Relaxed surfaces of CuPK2 (Cmcm)

Miller indices refer to the conventional cell with roughly a = 9.7 Å, b = 7.3 Å, c = 5.8 Å. A slab's termination, or an adsorbate's site, needn't be the most stable one. Unless it was free, the lattice is the bulk crystal's, which may come from another functional.

A (100) slab (6 Cu, 12 K and 6 P atoms), relaxed in r2SCAN+rVV10:
24
Lattice="5.6402 0 0 0 7.3727 0 0 0 28.6003" pbc="T T F"
K 1.41 2.246 7.746
K 4.23 5.127 7.746
P 4.23 1.72 9.403
P 1.41 5.653 9.403
Cu 0 0 9.486
Cu 2.82 0 9.486
K 1.41 2.678 11.061
K 4.23 4.695 11.061
K 4.23 1.046 12.652
K 1.41 6.327 12.652
P 1.41 1.969 14.3
Cu 0 3.686 14.3
Cu 2.82 3.686 14.3
P 4.23 5.404 14.3
K 4.23 1.046 15.948
K 1.41 6.327 15.948
K 1.41 2.678 17.539
K 4.23 4.695 17.539
Cu 0 0 19.114
Cu 2.82 0 19.114
P 4.23 1.72 19.198
P 1.41 5.653 19.198
K 1.41 2.246 20.854
K 4.23 5.127 20.854

A (110) slab (6 Cu, 12 K and 6 P atoms), relaxed in r2SCAN+rVV10:
24
Lattice="5.6402 0 0 0 6.1148 0 0 0 32.9132" pbc="T T F"
K 4.23 0.071 8.038
P 4.23 2.891 9.351
K 1.41 4.318 9.413
Cu 0.016 1.7 10.577
Cu 2.804 1.7 10.577
K 4.23 4.959 11.772
P 1.41 0.586 11.9
K 1.41 3.6 13.331
K 4.23 1.431 13.667
P 4.23 4.392 15.099
K 1.41 0.108 15.336
Cu 0 3.34 16.457
Cu 2.82 3.34 16.457
K 4.23 0.458 17.577
P 1.41 2.288 17.814
K 1.41 5.25 19.246
K 4.23 3.08 19.582
P 4.23 6.095 21.014
K 1.41 1.721 21.141
Cu 2.836 4.981 22.337
Cu 5.624 4.981 22.337
K 4.23 2.362 23.5
P 1.41 3.789 23.562
K 1.41 0.495 24.875

A (100) slab (10 Cu, 20 K and 10 P atoms), relaxed in r2SCAN+rVV10 with the first 12 atoms held:
40
Lattice="5.6402 0 0 0 7.3727 0 0 0 38.3576" pbc="T T F"
K 4.23 1.056 15.942
K 1.41 6.316 15.942
K 1.41 2.63 17.537
K 4.23 4.743 17.537
Cu 0 0 19.179
Cu 2.82 0 19.179
P 4.23 1.722 19.179
P 1.41 5.651 19.179
K 1.41 2.63 20.82
K 4.23 4.743 20.82
K 4.23 1.056 22.416
K 1.41 6.316 22.416
K 1.41 2.252 7.742
K 4.23 5.121 7.742
P 4.23 1.721 9.402
P 1.41 5.652 9.402
Cu 0 0 9.482
Cu 2.82 0 9.482
K 1.41 2.677 11.06
K 4.23 4.696 11.06
K 4.23 1.046 12.649
K 1.41 6.327 12.649
P 1.41 1.968 14.296
Cu 0 3.686 14.297
Cu 2.82 3.686 14.297
P 4.23 5.405 14.296
P 1.41 1.968 24.061
Cu 0 3.686 24.06
Cu 2.82 3.686 24.06
P 4.23 5.405 24.061
K 4.23 1.046 25.709
K 1.41 6.327 25.709
K 1.41 2.677 27.298
K 4.23 4.696 27.298
Cu 0 0 28.875
Cu 2.82 0 28.875
P 4.23 1.721 28.956
P 1.41 5.652 28.956
K 1.41 2.252 30.616
K 4.23 5.121 30.616
